Relaxed structures: PtTi on amorphous HfSiO4

The learned potential PET-MAD made the oxide and the electrode by melting and quenching. DFT then relaxed the atoms toward forces of 0.1 eV/Å.

A periodic stack of oxide and electrode (Hf19O76Pt37Si19Ti37), relaxed in r2SCAN:
188
Lattice="10.5 0 0 0 10.5 0 0 0 26.9022" pbc="T T T"
O 0.092 3.722 0.146
O 8.038 7.532 0.19
O 7.49 2.612 0.32
O 2.312 9.457 0.637
O 6.22 9.554 0.586
Si 0.208 2.255 0.816
O 3.967 4.562 0.82
Hf 6.205 1.21 1.093
O 1.77 1.938 1.137
Si 7.52 8.712 1.16
O 4.149 0.975 1.312
O 4.611 7.092 1.337
Hf 0.36 8.598 1.279
O 6.573 5.253 1.366
O 8.885 9.588 1.403
Si 4.981 5.554 1.621
O 0.842 6.726 1.69
Hf 3.699 2.905 1.894
O 9.669 2.235 2.06
O 5.631 2.854 2.127
Hf 7.835 3.859 2.135
Hf 2.546 0.099 2.351
O 9.399 5.076 2.517
O 0.527 10.324 2.477
O 7.373 0.994 2.636
O 7.07 8.092 2.593
Si 10.468 6.217 2.986
O 9.624 7.682 3.072
O 2.455 8.669 3.074
Hf 9.196 0.482 3.185
O 4.529 5.186 3.195
O 2.848 1.938 3.519
Si 8.164 7.985 3.781
O 7.345 4.116 4.018
O 3.865 10.281 4.197
O 4.572 7.582 4.307
O 0.732 6.102 4.412
Si 3.387 8.687 4.379
O 8.332 9.431 4.459
Si 4.511 5.988 4.599
O 7.851 6.728 4.705
Si 3.53 1.299 4.906
O 9.61 1.045 5.055
Si 7.35 5.257 5.143
O 4.795 2.192 5.201
O 5.768 5.522 5.558
O 3.306 5.599 5.611
O 2.573 8.408 5.764
O 2.286 1.048 5.875
O 0.079 3.478 6.248
Ti 8.2 0.039 6.255
Hf 1.636 6.594 6.271
O 8.212 4.817 6.405
Hf 0.496 1.565 6.541
Ti 5.997 1.95 6.641
Si 9.628 4.447 7.085
O 10.437 5.871 7.308
Pt 5.813 10.067 7.283
Ti 4.593 5.401 7.447
Ti 3.391 9.011 7.632
Pt 9.658 10.358 8.198
Pt 5.412 7.604 8.447
Pt 5.525 3.431 8.542
O 9.211 3.788 8.538
Ti 8.107 1.778 8.834
Pt 2.832 6.727 8.766
Pt 1.51 1.561 9.047
Pt 1.33 9.019 8.984
Ti 7.486 9.077 8.972
Ti 0.279 6.644 9.146
Ti 5.082 0.87 9.264
Ti 7.592 4.589 9.595
Ti 3.326 3.055 10.046
Ti 0.12 3.343 10.147
Ti 4.764 5.618 10.406
Pt 9.511 8.488 10.429
Pt 7.156 6.89 10.519
Pt 7.021 0.32 10.695
Ti 4.803 8.62 10.732
Ti 0.218 0.348 10.812
Pt 1.904 5.149 10.834
Pt 2.985 10.491 10.769
Pt 5.78 3.178 11.165
Pt 9.623 5.73 11.242
Pt 8.504 2.669 11.438
Ti 1.71 7.998 11.41
Ti 4.768 1.056 12.239
Pt 2.356 2.591 12.316
Ti 7.313 4.897 12.537
Pt 5.226 6.605 12.686
Ti 8.43 7.804 12.66
Pt 6.264 9.144 12.84
Pt 10.25 9.57 12.938
Ti 0.535 4.489 12.979
Ti 8.025 0.528 13.187
Pt 10.394 1.914 13.232
Ti 4.259 4.182 13.176
Pt 3.41 8.678 13.175
Ti 2.058 0.233 13.466
Pt 6.494 2.59 13.769
Pt 9.237 5.891 14.201
Ti 1.034 8.041 14.557
Pt 3.873 1.834 14.665
Ti 8.794 3.426 14.915
Pt 6.218 5.181 14.903
Ti 5.311 10.224 14.869
Ti 3.868 6.827 14.979
Ti 1.574 2.86 15.077
Ti 6.774 7.609 15.105
Pt 1.489 5.537 15.152
Ti 10.138 0.464 15.315
Pt 9.124 8.597 15.293
Pt 7.579 0.862 15.775
Pt 3.828 4.363 15.892
Ti 6.013 2.9 16.287
Ti 2.582 10.136 16.351
Ti 9.991 6.189 16.68
Pt 4.929 8.448 16.771
Pt 2.026 7.735 16.915
Pt 0.111 3.636 16.988
Pt 7.93 4.602 17.14
Pt 4.791 0.746 17.164
Pt 0.695 0.984 17.452
Ti 2.858 2.576 17.489
Ti 5.616 5.937 17.525
Pt 8 7.574 17.535
Ti 10.443 8.993 17.568
Ti 8.683 2.062 17.753
Ti 7.005 9.978 17.868
Pt 4.925 3.655 18.487
O 7.898 0.886 19.075
Si 7.207 7.695 19.647
O 5.836 6.757 19.813
O 6.658 9.25 19.886
Hf 4.705 5.442 20.738
O 0.181 9.025 20.699
O 2.687 5.533 20.764
Hf 7.108 0.455 20.867
O 8.302 7.527 20.919
O 5.271 1.099 20.968
O 6.084 4.122 21.148
O 0.125 6.393 21.19
Si 9.836 7.787 21.311
O 2.772 0.183 21.625
O 7.981 2.245 21.62
Si 1.429 5.594 21.73
O 0.067 1.39 21.823
Si 4.046 1.119 21.998
O 0.933 4.062 22.137
Si 7.021 3.462 22.222
Hf 0.972 10.205 22.171
O 3.442 2.601 22.313
O 7.824 9.919 22.464
Hf 9.726 2.956 22.681
O 4.782 6.128 22.656
O 8.27 4.351 22.826
O 9.92 8.39 22.962
O 1.831 6.304 23.15
O 4.72 0.559 23.403
O 6.201 2.872 23.479
Si 8.458 8.996 23.597
Hf 2.258 3.223 23.734
O 1.882 9.23 23.892
O 7.794 7.618 24.071
O 0.407 0.638 24.202
O 8.687 2.052 24.509
O 0.278 3.539 24.492
Hf 4.412 5.992 24.509
O 3.273 4.416 24.733
Hf 1.275 7.42 24.698
Si 4.397 0.942 24.916
O 2.87 1.639 24.948
O 8.708 9.94 24.934
Si 9.557 0.814 25.082
O 6.051 4.962 25.236
Hf 7.004 3.164 25.264
O 0.163 5.997 25.551
Hf 7.425 6.48 25.591
O 3.058 7.249 25.587
O 5.588 7.411 25.609
Hf 1.805 10.3 25.611
Si 10.173 4.494 25.695
O 8.536 4.641 25.666
O 3.945 10.073 25.668
O 5.554 1.671 25.795
O 0.446 8.736 26.125
O 10.305 1.078 26.554
Hf 4.337 8.388 26.814

A periodic stack of oxide and electrode (Hf19O76Pt37Si19Ti37), relaxed in r2SCAN:
188
Lattice="10.5 0 0 0 10.5 0 0 0 26.4009" pbc="T T T"
O 8.794 0.724 0.327
O 1.324 4.176 0.35
O 2.931 10.128 0.272
O 5.269 0.808 0.474
O 3.818 5.026 0.49
O 2.005 7.347 0.473
Hf 5.895 9.396 0.921
O 3.359 2.453 1.051
Si 2.723 4.001 1.081
Hf 1.529 9.209 1.145
O 7.653 8.71 1.161
O 9.778 2.76 1.555
Hf 8.624 7.044 1.639
Si 9.581 1.168 1.672
O 6.038 3.524 1.869
O 9.481 5.137 1.904
O 0.437 0.338 2.012
O 6.897 6.109 2.012
O 4.562 8.494 2.19
Hf 5.08 1.929 2.296
O 6.357 0.267 2.686
O 2.617 4.287 2.659
Si 6.452 4.794 2.818
O 8.781 1.064 3.107
O 9.785 7.783 3.085
O 2.411 9.675 3.083
Hf 9.534 3.77 3.399
Si 3.709 8.719 3.521
O 7.666 4.221 3.716
Si 7.531 0.225 3.831
O 5.179 5.139 3.78
O 1.087 2.501 3.906
Si 1.886 3.943 4.035
Hf 1.177 0.45 4.146
O 4.814 2.056 4.218
O 0.619 4.96 4.232
O 2.961 7.454 4.244
O 7.933 9.209 4.226
Si 9.373 8.462 4.508
O 4.522 9.523 4.67
O 10.423 9.655 4.835
O 7.264 1.095 5.15
O 3.045 4.09 5.144
Si 4.513 4.815 5.198
O 9.451 3.595 5.499
O 2.474 0.395 5.567
O 9.276 7.338 5.707
Si 2.98 7.154 5.866
O 4.29 6.191 6.045
Si 3.7 9.957 6.033
Hf 5.764 1.911 6.117
O 5.478 3.962 6.179
Hf 10.308 5.356 6.265
O 1.756 6.284 6.465
O 3.155 8.562 6.652
O 4.709 0.333 6.948
Ti 9.131 2.606 7.119
Ti 8.488 7.501 7.596
Ti 5.819 4.605 8.108
Ti 2.496 5.295 8.258
Pt 0.433 3.841 8.376
Pt 8.303 4.948 8.364
Pt 7.048 2.265 8.535
Pt 6.495 8.449 8.553
Pt 0.079 1.069 8.674
Ti 5.407 0.291 8.95
Pt 10.216 8.842 9.112
Pt 4.645 6.59 9.199
Pt 4.513 2.851 9.435
Ti 10.283 6.246 9.371
Ti 8.271 10.495 9.35
Ti 2.032 2.283 9.998
Pt 2.126 7.279 10.041
Ti 9.193 2.883 10.213
Ti 7.014 6.648 10.399
Ti 1.817 9.715 10.701
Pt 1.413 4.605 10.768
Ti 3.955 4.808 10.907
Pt 4.081 0.437 11.074
Pt 6.697 9.294 11.126
Ti 4.321 8.172 11.32
Ti 9.286 8.472 11.401
Pt 0.253 1.083 11.525
Ti 6.193 2.593 11.461
Pt 9.283 5.696 11.621
Pt 8.083 0.978 11.914
Ti 1.107 6.746 12.218
Pt 6.061 5.125 12.277
Ti 0.157 3.393 12.663
Pt 0.677 9.236 13.04
Ti 2.334 1.286 13.146
Pt 8.206 3.572 13.056
Ti 5.777 0.02 13.2
Pt 4.413 2.822 13.194
Pt 5.87 7.836 13.421
Pt 3.402 9.549 13.447
Pt 2.219 4.542 13.463
Pt 8.352 9.178 13.712
Ti 7.968 6.241 13.784
Ti 9.926 0.773 14.095
Ti 4.357 5.81 14.068
Pt 2.168 7.205 14.435
Pt 7.477 1.285 14.841
Ti 6.168 3.595 14.879
Ti 10.146 7.888 15.135
Pt 1.072 2.584 15.151
Ti 9.222 3.598 15.409
Ti 4.602 1.031 15.459
Ti 4.288 8.554 15.609
Ti 1.659 9.883 15.607
Pt 3.569 3.702 15.924
Ti 1.327 5.287 15.937
Pt 6.259 6.481 15.856
Ti 6.921 9.21 15.859
Pt 9.039 6.039 16.28
Pt 9.438 10.021 16.496
Pt 2.627 1.156 17.137
Ti 4.183 5.806 17.13
Pt 2.127 7.616 17.146
Ti 7.324 1.707 17.239
Ti 0.103 1.506 17.326
Pt 6.364 4.265 17.596
Pt 5.259 0.285 17.774
Pt 9.021 3.509 17.754
Pt 4.965 8.118 18.009
Ti 10.251 8.055 18.032
Ti 4.575 2.668 18.1
Ti 7.377 6.626 18.223
Pt 7.565 9.129 18.24
Ti 2.735 9.54 18.528
O 0.195 1.355 19.481
O 1.056 9.445 19.816
O 4.544 3.204 20.059
O 10.088 4.092 20.141
O 7.858 5.731 20.129
O 10.25 6.854 20.08
Hf 5.981 4.743 20.437
Si 0.347 2.715 20.472
O 1.954 2.881 20.542
Si 9.401 5.535 20.577
Si 0.252 0.184 20.713
Si 3.456 2.575 21.083
O 4.685 5.959 21.248
O 9.553 9.611 21.177
O 3.716 1.008 21.388
Hf 0.784 8.018 21.393
O 10.203 1.754 21.678
O 2.771 8.396 21.699
O 1.289 0.077 22.047
O 6.774 4.199 22.214
O 9.587 5.493 22.206
O 1.574 6.166 22.191
O 3.674 3.415 22.443
O 7.048 0.078 22.73
Hf 3.648 6.793 22.664
Hf 3.331 10.123 22.722
O 0.884 3.597 22.869
Hf 8.616 9.366 22.946
Si 0.506 5.148 22.969
O 10.375 8.189 23.246
O 4.781 8.601 23.274
Hf 0.77 1.704 23.564
O 7.461 7.897 23.671
O 4.774 0.8 24.036
Si 3.599 3.738 24.013
O 9.517 0.323 24.093
Si 6.368 0.504 24.119
Hf 6.617 4.636 24.096
O 5.48 6.396 24.129
O 2.251 0.379 24.242
O 3.199 5.298 24.162
O 2.514 7.652 24.393
Si 5.962 8.086 24.36
O 0.324 5.52 24.533
O 2.556 2.732 24.736
O 5.071 3.526 24.674
O 7.329 1.673 24.773
O 10.015 2.488 25.105
Hf 0.57 7.563 25.098
O 6.479 9.671 25.09
Si 8.864 1.338 25.229
O 8.11 4.482 25.331
Hf 3.586 1.2 25.736
Hf 3.602 6.651 25.837
O 5.214 7.913 25.944
O 0.216 9.197 26.125
Hf 9.894 4.535 26.342
O 9.651 6.665 26.353

A periodic stack of oxide and electrode (Hf19O76Pt37Si19Ti37), relaxed in r2SCAN:
188
Lattice="10.5 0 0 0 10.5 0 0 0 26.1092" pbc="T T T"
O 5.474 9.69 0.108
Hf 1.035 2.391 0.326
O 3.377 5.515 0.424
Hf 10.03 6.4 0.549
O 9.613 2.137 0.597
O 1.031 7.744 0.785
Si 1.947 9.069 0.778
O 7.955 9.896 1.031
O 5.407 7.303 1.324
Si 4.977 8.864 1.424
O 8.661 7.271 1.541
O 1.134 10.335 1.502
O 3.362 8.896 1.607
O 10.449 5.029 1.937
O 2.067 2.628 2.025
O 7.503 3.033 1.996
Hf 4.32 5.866 2.029
O 4.643 3.66 2.219
Hf 8.043 8.75 2.714
O 5.865 9.385 2.679
Si 3.418 2.606 2.827
Si 6.207 3.596 2.787
O 4.251 1.247 2.899
Si 0.478 10.362 3.037
O 6.279 5.218 3.069
O 9.885 9.209 3.234
O 10.236 1.277 3.305
O 3.07 6.428 3.391
Si 10.274 5.14 3.52
Hf 8.505 1.993 3.802
O 7.574 0.29 3.921
O 8.707 4.968 3.939
Hf 5.487 0.359 4.136
O 6.346 2.7 4.123
O 0.469 6.5 4.063
O 1.722 10.221 4.071
O 7.426 7.352 4.193
O 3.132 3.244 4.299
O 0.485 3.876 4.275
Si 7.324 5.77 4.339
Si 2.002 6.599 4.601
O 4.227 9.491 4.73
Si 1.846 3.806 5.167
Si 2.689 9.513 5.155
O 2.175 7.988 5.388
O 6.723 4.998 5.624
O 2.218 5.331 5.598
O 8.455 2.438 5.743
O 5.096 1.432 5.875
Hf 6.356 3.117 6.329
O 1.711 2.792 6.391
O 2.622 10.371 6.55
Hf 3.374 1.838 6.998
O 4.614 3.536 7.264
Ti 9.29 2.171 7.489
Ti 7.213 8.322 7.667
Pt 8.817 6.479 7.984
Pt 2.017 7.049 8.141
Ti 10.371 8.49 8.234
Pt 5.463 0.262 8.313
Ti 2.687 9.535 8.409
Pt 8.3 10.442 8.443
Pt 0.494 0.553 8.8
Pt 5.034 8.049 8.76
Pt 7.14 2.336 8.867
Ti 4.888 3.509 9.194
Pt 9.126 4.107 9.172
Pt 3.143 1.524 9.616
Ti 0.365 5.955 9.786
Ti 0.49 2.789 10.062
Pt 2.535 4.324 10.138
Ti 6.684 6.412 10.061
Pt 8.579 8.195 10.087
Ti 3.365 6.908 10.263
Ti 6.227 9.793 10.375
Pt 0.706 8.81 10.71
Ti 9.279 0.21 10.783
Pt 3.599 9.492 10.82
Pt 5.532 1.848 11.229
Ti 7.572 3.573 11.222
Pt 5.099 4.857 11.351
Ti 1.569 0.56 11.485
Pt 8.741 5.872 11.615
Ti 3.237 2.937 12.213
Pt 0.415 4.194 12.24
Pt 5.178 7.769 12.267
Pt 2.582 5.929 12.385
Ti 7.642 8.482 12.406
Ti 0.351 7.066 12.544
Pt 7.664 0.521 12.759
Ti 4.68 0.03 12.999
Ti 2.434 8.752 13.016
Ti 10.067 1.924 13.122
Ti 6.59 5.811 13.271
Pt 10.314 9.671 13.383
Ti 6.223 2.681 13.542
Pt 2.008 1.133 13.909
Ti 8.988 4.447 14.02
Pt 4.219 4.49 14.08
Pt 8.82 7.207 14.159
Ti 1.651 4.405 14.467
Pt 2.905 6.945 14.838
Ti 5.29 8.184 14.844
Ti 8.184 9.679 15.134
Pt 5.849 0.367 15.236
Pt 8.222 1.866 15.254
Ti 3.9 2.345 15.375
Pt 6.622 4.312 15.449
Ti 2.998 9.769 15.395
Ti 0.535 7.98 15.648
Ti 0.162 0.281 15.834
Pt 0.262 2.771 15.807
Pt 10.294 5.536 16.074
Ti 7.792 6.549 16.405
Ti 4.414 5.377 16.61
Pt 2.191 1.283 17.046
Ti 6.358 2.334 17.057
Ti 8.825 3.794 17.052
Pt 6.661 8.681 17.057
Pt 4.06 8.049 17.232
Pt 9.401 9.108 17.226
Ti 4.5 0.098 17.436
Pt 1.934 6.514 17.421
Pt 4.041 3.181 17.81
Ti 1.449 4.029 17.837
Ti 1.694 9.329 17.862
Pt 6.785 4.819 18.11
Ti 5.71 6.994 18.965
O 0.79 4.079 19.528
Si 0.884 6.84 19.474
O 0.763 8.557 19.562
O 9.86 6.423 19.9
O 6.138 9.998 19.887
O 8.871 9.758 20.016
O 3.332 10.405 20.008
O 7.32 7.585 20.131
O 0.755 0.377 20.415
Hf 8.135 5.559 20.352
Si 7.451 9.148 20.483
O 2.552 2.461 20.639
Si 10.382 9.513 20.586
Si 4.681 9.682 20.615
O 6.119 5.412 20.684
O 4.564 8.059 20.687
Si 2.247 0.922 20.776
O 1.707 6.562 20.969
Hf 1.665 4.256 21.286
O 3.554 4.977 21.5
O 8.604 3.935 21.595
O 8.264 1.157 22.036
O 10.265 8.754 21.994
O 4.775 10.418 22.045
Hf 5.31 4.322 22.114
O 7.177 9.246 22.12
O 0.096 2.361 22.232
O 6.075 2.538 22.298
Si 8.959 2.538 22.343
Hf 3.704 7 22.253
O 2.216 0.747 22.486
O 0.259 5.244 22.527
O 2.389 8.564 22.638
O 8.018 6.295 22.694
Hf 6.48 0.759 22.918
Hf 0.762 7.258 22.886
O 5.372 6.115 23.104
Si 1.327 1.952 23.248
O 2.126 3.35 23.204
Hf 6.682 7.681 23.345
O 4.767 8.416 23.606
Hf 9.176 5.098 23.726
O 2.445 6.27 23.716
Hf 3.44 9.903 23.792
O 8.679 3.028 23.925
O 4.567 3.872 24.096
O 4.659 1.092 24.241
O 10.145 6.753 24.534
O 0.985 1.384 24.676
O 7.31 0.524 24.768
Hf 2.74 4.646 24.89
Si 4.657 2.518 25.048
O 7.377 8.389 24.987
O 2.403 9.522 25.4
O 0.915 4.193 25.586
O 8.584 4.888 25.722
O 3.211 2.689 25.776
Si 7.089 9.782 25.809
O 6.026 2.705 25.877
Hf 8.037 2.956 25.967

A periodic stack of oxide and electrode (Hf19O76Pt37Si19Ti37), relaxed in r2SCAN:
188
Lattice="10.5 0 0 0 10.5 0 0 0 26.1895" pbc="T T T"
O 8.944 2.666 0.202
O 3.217 0.358 0.529
Hf 4.517 2.335 0.571
Si 0.016 2.6 0.554
O 6.3 3.183 0.584
O 0.495 1.06 0.777
O 9.47 7.528 0.864
O 1.489 5.46 1.037
Si 7.79 3.364 1.097
O 8.113 4.925 1.239
O 6.58 7.998 1.495
Hf 0.771 7.223 1.576
O 9.197 9.977 1.7
O 1.345 9.415 1.917
Si 2.928 10.104 1.948
Si 0.113 0.099 2.031
O 5.553 1.137 2.008
O 3.221 2.8 1.997
O 3.731 5.846 2.046
O 0.255 3.255 2.052
O 3.988 8.927 2.139
Hf 8.099 6.588 2.23
Hf 2.177 4.243 2.538
O 7.953 2.505 2.568
O 9.978 6.385 3.003
Si 6.568 1.696 3.108
O 2.842 0.578 3.22
Hf 5.582 8.883 3.348
O 0.158 0.813 3.478
Si 3.567 6.299 3.628
O 1.932 6.817 3.587
O 7.088 0.234 3.782
O 7.224 5.518 3.769
O 7.663 8.12 3.766
Hf 10.033 2.686 4.094
O 4.735 7.273 4.12
O 6.071 2.652 4.279
O 1.072 4.022 4.252
O 3.405 4.817 4.28
O 4.676 10.042 4.662
Si 3.37 0.489 4.769
Hf 0.27 6.186 4.904
O 9.279 4.427 4.978
Si 8.553 8.163 5.107
O 10.168 8.438 5.057
Si 7.839 5.186 5.192
O 8.921 1.246 5.308
Si 7.573 0.382 5.35
O 3.59 1.986 5.431
O 2.206 10.226 5.612
O 8.588 6.633 5.737
Hf 0.299 0.014 5.877
O 0.592 2.226 5.944
O 7.9 9.384 5.97
Hf 2.246 3.764 6.066
O 6.339 0.926 6.206
Hf 5.434 2.888 6.206
O 7 4.406 6.341
O 1.467 5.61 6.25
O 4.056 4.228 6.85
Ti 6.07 0.056 7.941
Ti 0.023 2.382 8.009
Ti 7.454 4.261 8.441
Pt 0.233 10.421 8.409
Ti 2.525 9.271 8.465
Ti 3.98 4.311 8.805
Pt 1.302 4.604 8.838
Pt 8.153 1.046 8.913
Pt 5.7 2.37 8.894
Pt 5.427 8.324 8.94
Ti 8.664 8.841 8.869
Pt 2.408 2.103 8.96
Pt 3.015 6.809 9.318
Pt 7.492 6.533 9.451
Pt 4.145 0.185 9.67
Ti 9.977 6.063 9.978
Pt 0.733 8.388 10.133
Pt 8.997 3.263 10.263
Ti 6.535 9.868 10.677
Ti 0.956 3.042 10.774
Pt 6.303 4.271 10.766
Ti 5.147 6.528 10.814
Ti 9.569 0.478 10.923
Ti 2.038 0.391 11.243
Ti 4.306 2.439 11.267
Ti 2.089 5.806 11.379
Pt 8.61 8.404 11.355
Ti 3.431 8.648 11.362
Pt 7.082 1.695 11.603
Ti 7.828 5.917 12.127
Pt 4.744 0.189 12.425
Pt 4.157 4.659 12.409
Pt 10.222 4.961 12.36
Pt 6.068 8.159 12.583
Ti 0.53 8.612 12.573
Ti 9.003 2.735 13.011
Pt 0.273 0.887 13.139
Pt 1.893 3.322 13.086
Ti 8.175 10.06 13.335
Pt 3.271 7.04 13.462
Pt 6.656 4.118 13.645
Pt 9.456 7.096 13.89
Pt 2.45 9.601 14.001
Ti 3.185 1.46 14.135
Ti 6.18 1.61 14.067
Ti 1.269 5.811 14.274
Ti 5.65 6.395 14.342
Ti 4.964 9.379 14.799
Ti 3.761 4.126 15.017
Ti 8.652 4.848 15.011
Pt 7.384 8.169 15.098
Pt 10.244 9.553 15.065
Ti 0.582 3.138 15.267
Ti 9.008 1.297 15.439
Pt 6.97 2.776 16.226
Ti 3.258 7.139 16.209
Pt 6.943 0.029 16.337
Pt 0.737 7.402 16.333
Pt 5.766 5.052 16.468
Ti 1.981 10.108 16.464
Ti 4.764 1.498 16.591
Pt 2.486 2.271 16.779
Pt 1.681 4.917 16.901
Pt 8.318 6.397 17.073
Ti 8.999 8.939 17.144
Ti 6.002 7.507 17.183
Pt 4.355 9.561 17.305
Pt 9.388 3.771 17.385
Pt 0.06 1.153 17.518
Ti 3.989 4.648 18.081
Ti 7.974 1.611 18.158
Ti 10.398 6.058 18.358
Pt 3.912 7.112 18.582
Ti 0.988 3.213 18.74
O 10.188 8.824 19.285
Si 10.038 0.024 19.409
O 8.316 0.065 19.644
O 6.543 1.726 19.827
O 4.552 3.614 19.8
O 0.261 6.425 20.396
Si 5.916 3.086 20.541
O 1.542 3.687 20.545
Si 7.076 0.359 20.662
Si 0.136 8.06 20.69
O 5.921 9.72 20.695
O 0.053 0.507 20.87
O 7.091 4.121 20.874
O 1.487 8.694 21.265
Hf 3.245 3.041 21.537
O 2.832 1.151 21.6
O 9.427 8.321 21.698
O 3.005 5.512 21.776
O 4.387 7.818 21.911
O 5.26 2.655 21.998
Hf 0.962 5.165 21.978
O 7.491 0.739 22.146
Si 5.542 8.955 22.096
Hf 1.383 0.01 22.191
Si 4.068 6.39 22.622
O 6.838 8.257 22.685
Hf 7.082 4.589 22.812
O 10.361 3.834 22.99
O 5.368 5.546 22.985
O 2.266 3.539 23.231
O 8.51 5.839 23.164
O 5.031 10.099 23.164
O 0.848 6.755 23.363
Hf 8.595 7.762 23.359
O 0.817 1.304 23.641
Hf 6.547 1.264 23.835
Si 0.87 2.895 23.866
O 2.226 9.21 23.885
O 7.226 3.069 23.981
O 3.312 6.756 24.089
Si 1.859 7.633 24.262
O 9.773 8.938 24.567
O 4.736 1.413 24.907
Hf 3.844 10.119 24.862
O 7.487 0.232 25.195
O 7.411 7.868 25.29
O 0.815 3.2 25.477
O 4.938 8.805 25.684
O 3.7 3.988 25.857
O 1.838 7.538 25.892
O 5.372 6.276 26.044
Hf 8.63 9.351 26.042
Si 6.035 7.709 26.141
Hf 3.455 5.812 26.169

A periodic stack of oxide and electrode (Hf19O76Pt37Si19Ti37), relaxed in r2SCAN:
188
Lattice="10.5 0 0 0 10.5 0 0 0 26.6236" pbc="T T T"
O 1.401 6.055 0.144
Hf 3.377 6.433 0.061
O 6.707 4.758 0.181
O 5.365 2.502 0.491
O 9.884 2.663 0.514
O 4.279 8.196 0.504
O 1.18 9.775 0.539
Si 5.647 3.968 1.07
O 4.107 4.651 1.311
O 7.1 7.31 1.387
O 9.147 10.444 1.411
Hf 7.513 9.23 1.639
O 5.734 9.919 1.924
O 9.121 5.836 1.98
Si 4.495 8.871 2.032
Hf 0.588 6.265 2.076
Si 1.498 9.748 2.129
Hf 9.689 1.765 2.234
O 2.824 6.533 2.243
O 1.529 4.41 2.355
O 3.077 9.541 2.395
O 6.202 4.156 2.595
Si 3.02 4.941 2.589
O 7.808 2.078 2.705
O 0.643 8.447 2.734
O 1.044 0.696 2.791
O 5.025 7.741 3.081
Hf 7.439 6.395 3.398
O 8.223 8.405 3.379
Si 7.043 3.154 3.624
O 10.187 2.752 3.932
O 3.601 4.751 4.11
O 0.477 6.314 4.128
O 8.018 4.323 4.241
Hf 9.955 8.175 4.521
O 6.013 2.456 4.617
Hf 1.207 1.64 4.742
O 9.991 10.322 4.706
O 3.128 1.775 4.819
O 6.129 6.177 4.94
Hf 4.293 7.087 4.882
O 8.7 6.571 4.984
Hf 9.957 4.716 5.052
O 3.26 8.834 5.092
O 1.384 3.842 5.29
Si 2.802 4.522 5.638
Hf 4.733 2.021 6.044
O 3.012 6.047 6.125
Si 9.786 10.397 6.387
O 10.205 8.713 6.504
Si 3.921 9.231 6.524
O 4.621 0.157 6.61
O 0.652 0.979 6.577
O 4.939 7.918 6.628
O 3.504 3.558 6.747
Ti 7.244 5.662 6.659
Pt 7.067 3.053 7.342
Pt 9.775 5.179 7.626
O 2.915 8.866 7.749
Pt 8.258 0.659 7.926
Ti 3.781 6.877 8.219
Ti 0.062 1.689 8.428
Ti 10.014 7.885 8.377
Pt 7.778 6.851 8.714
Ti 3.053 3.944 8.863
Pt 5.436 4.95 8.894
Ti 8.11 4.147 9.31
Pt 1.689 6.11 9.259
Ti 6.06 1.838 9.383
Ti 2.204 9.356 9.428
Ti 7.328 9.574 9.827
Pt 2.217 1.408 9.886
Pt 0.412 3.629 9.933
Pt 5.602 7.628 9.929
Pt 10.234 10.067 9.873
Pt 8.528 1.87 10.36
Pt 9.752 5.949 10.447
Pt 4.699 10.365 10.542
Pt 3.16 7.826 11.112
Ti 4.678 5.489 11.307
Ti 3.883 2.581 11.375
Pt 6.361 3.53 11.37
Ti 0.155 8.086 11.442
Ti 7.722 6.848 11.512
Ti 1.801 5.39 11.832
Ti 0.735 2.135 11.958
Pt 8.281 9.452 12.063
Ti 8.828 4.091 12.21
Ti 6.277 0.984 12.265
Ti 5.585 8.477 12.421
Ti 3.013 10.299 12.639
Pt 0.376 10.238 12.85
Pt 8.757 1.475 13.023
Pt 10.184 6.12 13.184
Pt 2.541 3.421 13.334
Pt 6.553 5.401 13.444
Pt 1.798 7.932 13.457
Pt 4.063 6.657 13.798
Pt 7.936 7.664 14.109
Ti 7.184 2.966 14.35
Pt 10.374 3.503 14.334
Pt 4.987 1.739 14.537
Pt 4.588 9.486 14.537
Ti 4.492 4.315 14.743
Ti 7.243 10.061 14.673
Ti 10.261 8.32 14.88
Ti 1.416 5.431 15.047
Ti 10.054 0.992 15.1
Pt 1.931 10.294 15.148
Ti 8.781 5.48 15.304
Ti 5.88 7.203 15.476
Ti 2.005 2.478 15.728
Ti 2.725 7.842 15.97
Pt 6.522 4.893 16.449
Pt 8.567 2.72 16.467
Ti 3.727 0.238 16.864
Ti 6.375 1.653 16.923
Pt 6.173 9.559 16.962
Pt 8.777 10.357 16.955
Pt 4.221 2.967 17.077
Pt 0.294 6.891 17.061
Ti 8.366 7.877 17.14
Pt 2.274 4.987 17.511
Ti 0.634 9.461 17.545
Ti 10.249 4.232 17.611
Pt 0.337 1.618 17.712
Pt 4.016 8.314 17.912
Ti 4.746 5.613 18.035
Ti 2.415 2.773 18.781
Ti 2.17 7.088 19.014
O 8.175 7.432 19.026
O 9.089 4.47 19.377
Si 9.718 8.132 19.539
O 0.729 9.001 19.621
O 5.594 5.365 19.86
Hf 7.535 5.855 20.038
Hf 0.095 0.451 20.378
O 1.907 1.384 20.413
O 10.017 6.83 20.6
O 3.263 3.41 20.706
O 8.993 9.208 20.739
O 9.563 2.126 20.824
Si 9.466 3.708 20.774
Hf 3.847 5.369 20.902
O 2.037 6.362 20.969
Si 2.895 2.021 21.52
O 0.252 4.45 21.45
O 7.387 7.197 21.496
O 6.52 9.794 21.546
O 8.127 4.31 21.641
Si 0.552 6.058 21.591
Si 7.728 8.756 21.749
O 4.163 1.083 21.782
O 6.795 2.207 22.297
O 0.498 10.485 22.289
O 4.678 6.27 22.512
Hf 5.75 0.65 22.756
O 2.156 2.243 22.953
Si 7.425 3.524 22.953
O 0.465 6.456 23.142
O 3.706 4.165 23.379
O 8.046 8.986 23.386
O 6.338 4.52 23.611
Si 4.892 5.258 23.747
Si 0.892 10.343 23.812
O 8.579 3.129 24.003
Si 2.624 3.235 24.147
O 2.495 10.224 24.099
O 5.588 9.219 24.353
O 0.279 8.936 24.496
O 5.457 1.422 24.61
O 1.294 3.971 24.662
Si 7.128 8.692 24.709
O 0.08 0.867 24.875
Hf 0.544 6.923 25.064
O 7.193 7.15 25.137
O 2.562 7.616 25.22
Hf 10.046 3.301 25.283
O 4.547 5.712 25.261
Hf 3.757 9.308 25.271
O 3.296 2.624 25.479
O 9.614 5.264 25.557
Si 4.575 1.709 25.918
O 7.759 9.542 26.007
Hf 9.928 9.822 26.189
O 4.003 0.315 26.487
O 9.731 7.748 26.495
Hf 8.103 6.169 26.61
